Relaxed surfaces of NaNi2Ge2 (I4/mmm)

Miller indices refer to the conventional cell with roughly a = 4.0 Å, c = 10.2 Å. A slab's termination, or an adsorbate's site, needn't be the most stable one. Unless it was free, the lattice is the bulk crystal's, which may come from another functional.

A (001) slab (8 Ge, 4 Na and 8 Ni atoms), relaxed in RPBE:
20
Lattice="5.8032 0 0 0 5.8032 0 0 0 25.0044" pbc="T T F"
Na 0 0 7.689
Ge 2.902 0 8.827
Ge 0 2.902 8.827
Ni 1.452 1.452 9.988
Ni 4.351 1.452 9.988
Ni 1.452 4.351 9.988
Ni 4.351 4.351 9.988
Ge 0 0 11.179
Ge 2.902 2.902 11.165
Na 2.902 0 12.502
Na 0 2.902 12.502
Ge 0 0 13.839
Ge 2.902 2.902 13.826
Ni 1.45 1.45 15.016
Ni 4.354 1.45 15.016
Ni 1.45 4.354 15.016
Ni 4.354 4.354 15.016
Ge 2.902 0 16.177
Ge 0 2.902 16.177
Na 2.902 2.902 17.316

A (001) slab with H added as an adsorbate (8 Ge, 1 H, 4 Na and 8 Ni atoms), relaxed in RPBE with the first 13 atoms held:
21
Lattice="5.8032 0 0 0 5.8032 0 0 0 25.0044" pbc="T T F"
Na 0 0 6.439
Ge 2.902 0 7.577
Ge 0 2.902 7.577
Ni 1.452 1.452 8.738
Ni 4.351 1.452 8.738
Ni 1.452 4.351 8.738
Ni 4.351 4.351 8.738
Ge 0 0 9.929
Ge 2.902 2.902 9.915
Na 2.902 0 11.252
Na 0 2.902 11.252
Ge 0 0 12.589
Ge 2.902 2.902 12.576
Ni 1.419 1.481 13.797
Ni 4.385 1.481 13.797
Ni 1.419 4.323 13.797
Ni 4.385 4.323 13.797
Ge 2.902 0 14.864
Ge 0 2.902 15.089
Na 2.902 2.902 16.143
H 0 2.902 16.718

A (001) slab with H added as an adsorbate (8 Ge, 1 H, 4 Na and 8 Ni atoms), relaxed in RPBE with the first 13 atoms held:
21
Lattice="5.8032 0 0 0 5.8032 0 0 0 25.0044" pbc="T T F"
Na 0 0 6.439
Ge 2.902 0 7.577
Ge 0 2.902 7.577
Ni 1.452 1.452 8.738
Ni 4.351 1.452 8.738
Ni 1.452 4.351 8.738
Ni 4.351 4.351 8.738
Ge 0 0 9.929
Ge 2.902 2.902 9.915
Na 2.902 0 11.252
Na 0 2.902 11.252
Ge 0 0 12.589
Ge 2.902 2.902 12.576
Ni 1.469 4.368 13.744
Ni 4.334 4.368 13.744
Ni 1.323 1.585 13.844
Ni 4.48 1.585 13.844
Ge 2.902 0.107 14.787
H 0 1.342 14.845
Ge 0 3.233 15.221
Na 2.902 2.989 16.112

A (001) slab with OH added as an adsorbate (8 Ge, 1 H, 4 Na, 8 Ni and 1 O atoms), relaxed in RPBE with the first 13 atoms held:
22
Lattice="5.8032 0 0 0 5.8032 0 0 0 25.0044" pbc="T T F"
Na 0 0 6.439
Ge 2.902 0 7.577
Ge 0 2.902 7.577
Ni 1.452 1.452 8.738
Ni 4.351 1.452 8.738
Ni 1.452 4.351 8.738
Ni 4.351 4.351 8.738
Ge 0 0 9.929
Ge 2.902 2.902 9.915
Na 2.902 0 11.252
Na 0 2.902 11.252
Ge 0 0 12.589
Ge 2.902 2.902 12.576
Ni 1.48 1.422 13.81
Ni 4.317 1.417 13.816
Ni 1.452 4.351 13.758
Ni 4.34 4.359 13.787
Ge 0.002 2.886 14.885
Ge 2.888 5.762 15.01
Na 2.948 2.987 16.311
O 2.752 5.362 16.928
H 1.821 5.539 17.157

A (001) slab with OH added as an adsorbate (8 Ge, 1 H, 4 Na, 8 Ni and 1 O atoms), relaxed in RPBE with the first 13 atoms held:
22
Lattice="5.8032 0 0 0 5.8032 0 0 0 25.0044" pbc="T T F"
Na 0 0 6.439
Ge 2.902 0 7.577
Ge 0 2.902 7.577
Ni 1.452 1.452 8.738
Ni 4.351 1.452 8.738
Ni 1.452 4.351 8.738
Ni 4.351 4.351 8.738
Ge 0 0 9.929
Ge 2.902 2.902 9.915
Na 2.902 0 11.252
Na 0 2.902 11.252
Ge 0 0 12.589
Ge 2.902 2.902 12.576
Ni 1.437 1.47 13.804
Ni 4.367 1.47 13.804
Ni 1.442 4.342 13.783
Ni 4.361 4.342 13.783
Ge 2.902 5.799 14.902
Ge 0 2.916 14.995
Na 2.902 2.855 16.319
O 0 3.052 16.94
H 0 4.009 17.123
